Relaxed crystal structures

Sr2Bi2O2Se3 (C2/m), relaxed in PBE:
{"group": "C2/m", "cell": {"a": 13.731, "b": 4.132, "c": 9.666, "beta": 123.61}, "sites": [["Sr", "4i", 0.1081, 0, 0.3966], ["Bi", "4i", 0.3092, 0, 0.8634], ["O", "4i", 0.3123, 0, 0.6468], ["Se", "2a", 0, 0, 0], ["Se", "4i", 0.371, 0, 0.282]]}

Sr2AuBi (Fm-3m), relaxed in PBE:
{"group": "Fm-3m", "cell": {"a": 8.015}, "sites": [["Sr", "8c", 0.25, 0.25, 0.25], ["Au", "4b", 0.5, 0.5, 0.5], ["Bi", "4a", 0, 0, 0]]}

Sr4Bi2O (I4/mmm), relaxed in PBE:
{"group": "I4/mmm", "cell": {"a": 5.047, "c": 17.672}, "sites": [["Sr", "4c", 0, 0.5, 0], ["Sr", "4e", 0, 0, 0.1671], ["Bi", "4e", 0, 0, 0.3609], ["O", "2a", 0, 0, 0]]}

SrPtBi (Pnma), relaxed in PBE:
{"group": "Pnma", "cell": {"a": 7.906, "b": 4.852, "c": 8.346}, "sites": [["Sr", "4c", 0.9874, 0.25, 0.6938], ["Pt", "4c", 0.1989, 0.25, 0.0883], ["Bi", "4c", 0.3218, 0.25, 0.412]]}

SrAgBi (P63/mmc), relaxed in PBE:
{"group": "P6_3/mmc", "cell": {"a": 4.943, "c": 8.775}, "sites": [["Sr", "2a", 0, 0, 0], ["Ag", "2d", "1/3", "2/3", 0.75], ["Bi", "2c", "1/3", "2/3", 0.25]]}

Sr2Bi2O2Te3 (C2/m), relaxed in PBE:
{"group": "C2/m", "cell": {"a": 14.644, "b": 4.319, "c": 9.781, "beta": 121.82}, "sites": [["Sr", "4i", 0.1243, 0, 0.4103], ["Bi", "4i", 0.3116, 0, 0.8605], ["O", "4i", 0.3119, 0, 0.6408], ["Te", "2a", 0, 0, 0], ["Te", "4i", 0.3686, 0, 0.2759]]}
